Relaxed surfaces of SrS5Y5Zn (P4/nmm)

Miller indices refer to the conventional cell with roughly a = 5.7 Å, c = 17.0 Å. A slab's termination, or an adsorbate's site, needn't be the most stable one. Unless it was free, the lattice is the bulk crystal's, which may come from another functional.

A (001) slab with S2Sr2 beyond the crystal's formula (S12Sr4Y10Zn2), relaxed in r2SCAN:
28
Lattice="5.6634 0 0 0 5.6634 0 0 0 32.4714" pbc="T T F"
S 0 2.832 7.742
Sr 0 0 7.751
Sr 2.832 2.832 7.751
S 2.832 0 7.855
S 0 0 10.619
S 2.832 2.832 10.619
Y 2.832 0 10.719
Y 0 2.832 10.652
Zn 0 2.832 13.433
Y 0 0 13.453
S 2.832 0 13.454
Y 2.832 2.832 13.453
S 0 0 16.236
Y 2.832 0 16.194
S 2.832 2.832 16.236
Y 0 2.832 16.277
Y 0 0 19.018
Zn 2.832 0 19.038
S 0 2.832 19.017
Y 2.832 2.832 19.018
Y 2.832 0 21.82
Y 0 2.832 21.752
S 0 0 21.853
S 2.832 2.832 21.853
S 0 2.832 24.617
Sr 0 0 24.72
S 2.832 0 24.729
Sr 2.832 2.832 24.72

A (001) slab with S2Sr4 beyond the crystal's formula (S22Sr8Y20Zn4), relaxed in r2SCAN:
54
Lattice="8.0092 0 0 0 8.0092 0 0 0 32.4714" pbc="T T F"
Sr 0.037 0.037 7.719
Sr 3.968 0.037 7.719
Sr 0.037 3.968 7.719
Sr 3.968 3.968 7.719
S 6.007 2.002 7.838
S 2.002 6.007 7.837
S 6.007 6.007 7.788
S 0.003 0.003 10.611
S 4.001 0.003 10.611
S 0.003 4.002 10.611
S 4.001 4.002 10.611
Y 6.007 6.007 10.641
Y 2.002 2.002 10.707
Y 6.007 2.002 10.713
Y 2.002 6.007 10.711
S 6.007 2.002 13.45
S 2.002 6.007 13.447
Zn 6.007 6.007 13.431
Zn 2.002 2.002 13.452
Y 4.006 4.006 13.455
Y 8.008 4.006 13.455
Y 4.006 8.008 13.455
Y 8.008 8.008 13.455
S 4.006 0 16.236
S 8.008 0 16.236
Y 6.007 2.002 16.19
S 4.006 4.005 16.236
S 8.008 4.005 16.236
Y 2.002 6.007 16.186
Y 2.002 2.002 16.286
Y 6.007 6.007 16.281
Y 4.006 0.001 19.017
Y 8.008 0.001 19.017
S 2.002 2.002 19.024
Zn 6.007 2.002 19.04
Y 4.006 4.003 19.017
Y 8.008 4.003 19.017
Zn 2.002 6.007 19.019
S 6.007 6.007 19.022
Y 2.002 2.002 21.761
Y 6.007 2.002 21.831
Y 2.002 6.007 21.764
Y 6.007 6.007 21.759
S 0.003 4.008 21.861
S 4.001 4.008 21.861
S 0.003 8.006 21.861
S 4.001 8.006 21.861
S 2.002 2.002 24.634
S 6.007 6.007 24.633
S 6.007 2.002 24.684
Sr 0.037 4.041 24.752
Sr 3.968 4.041 24.752
Sr 0.037 7.973 24.752
Sr 3.968 7.973 24.752

A (001) slab with S2Y2 beyond the crystal's formula (S12Sr2Y12Zn2), relaxed in r2SCAN:
28
Lattice="5.6634 0 0 0 5.6634 0 0 0 32.4792" pbc="T T F"
S 0 0 7.57
S 2.832 2.832 7.57
Y 2.832 0 7.827
Y 0 2.832 7.96
Y 0 0 10.507
Zn 2.832 0 10.537
Y 2.832 2.832 10.507
S 0 2.832 10.59
S 0 0 13.332
Y 0 2.832 13.278
S 2.832 2.832 13.332
Y 2.832 0 13.351
Sr 0 0 16.24
S 0 2.832 16.213
Sr 2.832 2.832 16.24
S 2.832 0 16.266
S 0 0 19.147
Y 0 2.832 19.128
S 2.832 2.832 19.147
Y 2.832 0 19.201
S 2.832 0 21.889
Zn 0 2.832 21.942
Y 0 0 21.972
Y 2.832 2.832 21.972
Y 2.832 0 24.519
Y 0 2.832 24.652
S 0 0 24.909
S 2.832 2.832 24.909
